Relaxed structures: R-3 ZnGeO3(0001) on Immm CsO(010)

3 cells of ZnGeO3(0001) on 2 of CsO(010), with [1-100] along [100]; the film is strained by +0.5% and −0.4% in the plane and +0.1% along its normal. The learned potential PET-MAD placed the film on the substrate, for up to three pairs of terminations. DFT then relaxed up to 6 Å on each side of the interface, with the rest of the substrate held and the rest of the film rigid, and the same atoms of each slab alone.

The interface (24 Cs, 24 Ge, 96 O and 24 Zn atoms), relaxed in r2SCAN+rVV10:
168
Lattice="-8.5614 0 0 -4.2807 -7.4847 0 0 0 50.4" pbc="T T F"
O -8.564 -7.478 7.28
O -4.283 -7.478 7.28
Cs -10.707 -5.69 7.826
Cs -6.426 -5.69 7.826
Cs -6.421 -1.786 7.817
Cs -2.14 -1.786 7.817
O -8.562 -0.004 8.783
O -4.281 -0.004 8.783
O -6.422 -3.743 10.313
O -2.142 -3.743 10.313
Cs -8.56 -5.585 11.094
Cs -4.279 -5.585 11.094
Cs -8.566 -1.895 11.093
Cs -4.285 -1.895 11.093
O -6.421 -3.742 11.824
O -2.14 -3.742 11.824
O -4.281 0 13.509
O 0 0 13.509
Cs -10.702 -5.622 14.262
Cs -6.421 -5.622 14.262
Cs -6.421 -1.863 14.262
Cs -2.14 -1.863 14.262
O -4.281 0 15.016
O 0 0 15.016
O -6.421 -3.742 16.701
O -2.14 -3.742 16.701
Cs -8.561 -5.605 17.454
Cs -4.281 -5.605 17.454
Cs -8.561 -1.88 17.454
Cs -4.281 -1.88 17.454
O -6.421 -3.742 18.208
O -2.14 -3.742 18.208
O -4.22 -0.052 19.935
O -0.074 -0.044 19.932
Cs -6.426 -5.633 20.621
Cs -2.138 -1.921 20.638
Cs -10.709 -5.724 20.66
Cs -6.434 -1.837 20.69
O -4.204 -0.027 21.431
O -0.09 -0.016 21.428
O -10.707 -4.373 23.086
O -6.436 -3.264 23.077
Cs -8.341 -5.7 23.929
Cs -4.519 -5.696 23.965
Cs -8.834 -2.024 24.012
Cs -4.039 -2.007 23.957
O -10.725 -4.117 24.541
O -6.43 -3.636 24.506
Zn -10.674 -5.096 26.246
Zn -6.393 -2.764 26.254
O -10.649 -6.973 26.847
O -8.009 -6.739 26.849
O -4.792 -6.715 26.869
O -3.73 -4.275 26.938
O -9.072 -4.221 26.918
O -2.087 -2.071 26.858
O -7.958 -1.78 26.897
O -4.845 -1.743 26.885
Zn -2.112 -0.198 26.937
O -6.355 -4.552 26.985
Ge -7.791 -0.177 27.827
Ge -7.824 -5.163 27.888
Ge -3.556 -2.689 27.856
Ge -9.224 -2.694 28.008
Ge -4.983 -0.171 27.96
Ge -4.952 -5.163 28.054
O -3.636 -1.103 28.93
O -9.071 -6.065 28.997
O -3.66 -6.145 29.012
O -6.432 -5.884 29.022
O -7.946 -3.64 29.046
O -2.155 -3.315 29.013
O -9.094 -1.051 28.957
O -6.432 -0.818 28.988
O -4.776 -3.542 29.058
Zn -10.661 -5.163 29.763
Zn -6.394 -2.656 29.774
Zn -2.11 -0.209 29.871
Zn -7.795 -5.182 30.744
Zn -3.522 -2.715 30.734
Zn -7.788 -0.188 30.725
O -7.73 -7.029 31.503
O -5.127 -6.817 31.506
O -10.532 -6.702 31.507
O -3.45 -4.534 31.503
O -9.407 -4.322 31.506
O -6.251 -4.207 31.507
O -7.73 -2.039 31.503
O -5.127 -1.827 31.506
O -1.97 -1.712 31.507
Ge -4.946 -5.186 32.415
Ge -9.227 -2.691 32.415
Ge -4.946 -0.196 32.415
Ge -10.647 -5.185 32.711
Ge -6.366 -2.69 32.711
Ge -2.086 -0.195 32.711
O -9.343 -6.163 33.619
O -6.187 -6.048 33.618
O -3.582 -5.836 33.621
O -5.062 -3.668 33.619
O -10.467 -3.554 33.618
O -7.863 -3.341 33.621
O -0.781 -1.173 33.619
O -6.187 -1.059 33.618
O -3.582 -0.846 33.621
Zn -7.8 -5.179 34.399
Zn -3.519 -2.684 34.399
Zn -7.8 -0.189 34.399
Zn -4.94 -5.191 35.327
Zn -9.22 -2.696 35.327
Zn -4.94 -0.201 35.327
O -4.877 -7.029 36.103
O -10.834 -6.817 36.106
O -7.678 -6.702 36.107
O -9.157 -4.534 36.103
O -6.553 -4.322 36.106
O -3.397 -4.207 36.107
O -4.877 -2.039 36.103
O -2.273 -1.827 36.106
O -7.678 -1.712 36.107
Ge -10.654 -5.186 37.014
Ge -6.373 -2.691 37.014
Ge -2.092 -0.196 37.014
Ge -7.793 -5.185 37.31
Ge -3.513 -2.69 37.31
Ge -7.793 -0.195 37.31
O -6.489 -6.163 38.218
O -11.894 -6.048 38.218
O -9.29 -5.836 38.221
O -2.208 -3.668 38.218
O -7.614 -3.554 38.218
O -5.009 -3.341 38.221
O -6.489 -1.173 38.218
O -3.333 -1.059 38.218
O -0.729 -0.846 38.221
Zn -4.944 -5.179 39.007
Zn -9.225 -2.684 39.007
Zn -4.944 -0.189 39.007
Zn -10.632 -5.197 39.902
Zn -6.352 -2.702 39.902
Zn -2.071 -0.207 39.902
O -10.585 -7.023 40.719
O -7.941 -6.817 40.724
O -4.811 -6.737 40.73
O -6.304 -4.528 40.719
O -3.66 -4.322 40.724
O -9.092 -4.242 40.73
O -2.023 -2.033 40.719
O -7.941 -1.827 40.724
O -4.811 -1.747 40.73
Ge -7.782 -5.194 41.718
Ge -3.501 -2.699 41.718
Ge -7.782 -0.204 41.718
Ge -4.921 -5.193 41.876
Ge -9.202 -2.698 41.876
Ge -4.921 -0.203 41.876
O -9.019 -6.105 42.834
O -3.656 -6.149 42.834
O -6.378 -5.82 42.834
O -7.937 -3.654 42.834
O -4.739 -3.611 42.834
O -2.097 -3.325 42.834
O -3.656 -1.159 42.834
O -9.019 -1.116 42.834
O -6.378 -0.83 42.834
Zn -10.63 -5.183 43.11
Zn -6.35 -2.688 43.11
Zn -2.069 -0.193 43.11

The strained slab of R-3 ZnGeO3(0001) alone (24 Ge, 72 O and 24 Zn atoms), relaxed in r2SCAN+rVV10:
120
Lattice="-8.5614 0 0 -4.2807 -7.4847 0 0 0 30.24" pbc="T T F"
Zn -10.671 -5.193 6.873
Zn -6.389 -2.698 6.873
Zn -2.108 -0.203 6.872
O -10.643 -7.051 7.148
O -8 -6.765 7.149
O -4.803 -6.722 7.149
O -6.362 -4.556 7.149
O -3.72 -4.269 7.149
O -9.085 -4.227 7.149
O -2.083 -2.061 7.15
O -8 -1.775 7.15
O -4.804 -1.732 7.15
Ge -7.819 -5.183 8.107
Ge -3.538 -2.688 8.108
Ge -7.818 -0.193 8.107
Ge -4.957 -5.183 8.265
Ge -9.239 -2.688 8.265
Ge -4.957 -0.193 8.265
O -9.078 -6.053 9.258
O -3.646 -6.133 9.254
O -6.435 -5.848 9.264
O -7.928 -3.639 9.253
O -4.798 -3.559 9.259
O -2.154 -3.353 9.264
O -9.079 -1.063 9.258
O -3.647 -1.145 9.255
O -6.434 -0.858 9.265
Zn -10.667 -5.179 10.08
Zn -6.387 -2.684 10.08
Zn -2.106 -0.189 10.08
Zn -7.794 -5.194 10.975
Zn -3.513 -2.699 10.975
Zn -7.794 -0.204 10.975
O -7.729 -7.033 11.761
O -5.125 -6.821 11.764
O -10.53 -6.705 11.765
O -3.448 -4.538 11.761
O -9.406 -4.326 11.764
O -6.25 -4.211 11.765
O -7.729 -2.043 11.761
O -5.125 -1.831 11.764
O -1.969 -1.716 11.765
Ge -4.945 -5.189 12.673
Ge -9.226 -2.694 12.673
Ge -4.945 -0.2 12.673
Ge -10.646 -5.188 12.969
Ge -6.365 -2.693 12.969
Ge -2.084 -0.198 12.969
O -9.341 -6.167 13.877
O -6.185 -6.052 13.877
O -3.581 -5.839 13.879
O -5.061 -3.672 13.877
O -10.466 -3.557 13.877
O -7.862 -3.344 13.879
O -0.78 -1.177 13.877
O -6.185 -1.062 13.877
O -3.581 -0.849 13.879
Zn -7.798 -5.182 14.657
Zn -3.518 -2.688 14.657
Zn -7.798 -0.193 14.657
Zn -4.939 -5.194 15.585
Zn -9.219 -2.699 15.585
Zn -4.939 -0.204 15.585
O -4.875 -7.033 16.361
O -10.833 -6.821 16.364
O -7.677 -6.705 16.365
O -9.156 -4.538 16.361
O -6.552 -4.326 16.364
O -3.396 -4.211 16.365
O -4.875 -2.043 16.361
O -2.272 -1.831 16.364
O -7.677 -1.716 16.365
Ge -10.652 -5.189 17.273
Ge -6.372 -2.694 17.273
Ge -2.091 -0.2 17.273
Ge -7.792 -5.188 17.568
Ge -3.511 -2.693 17.568
Ge -7.792 -0.198 17.568
O -6.488 -6.167 18.476
O -11.893 -6.052 18.476
O -9.289 -5.839 18.479
O -2.207 -3.672 18.476
O -7.612 -3.557 18.476
O -5.008 -3.344 18.479
O -6.488 -1.177 18.476
O -3.332 -1.062 18.476
O -0.727 -0.849 18.479
Zn -4.943 -5.183 19.265
Zn -9.223 -2.688 19.265
Zn -4.943 -0.193 19.265
Zn -10.631 -5.2 20.16
Zn -6.35 -2.705 20.16
Zn -2.07 -0.21 20.16
O -10.584 -7.026 20.977
O -7.94 -6.82 20.982
O -4.81 -6.74 20.988
O -6.303 -4.531 20.977
O -3.659 -4.325 20.982
O -9.091 -4.246 20.988
O -2.022 -2.036 20.977
O -7.94 -1.83 20.982
O -4.81 -1.751 20.988
Ge -7.78 -5.197 21.976
Ge -3.5 -2.702 21.976
Ge -7.78 -0.207 21.976
Ge -4.92 -5.196 22.134
Ge -9.201 -2.701 22.134
Ge -4.92 -0.207 22.134
O -3.655 -6.152 23.093
O -9.018 -6.109 23.092
O -6.377 -5.824 23.092
O -7.936 -3.657 23.093
O -4.737 -3.614 23.092
O -2.096 -3.329 23.092
O -3.655 -1.162 23.093
O -9.018 -1.119 23.092
O -6.376 -0.834 23.092
Zn -10.629 -5.187 23.368
Zn -6.348 -2.692 23.368
Zn -2.068 -0.197 23.368
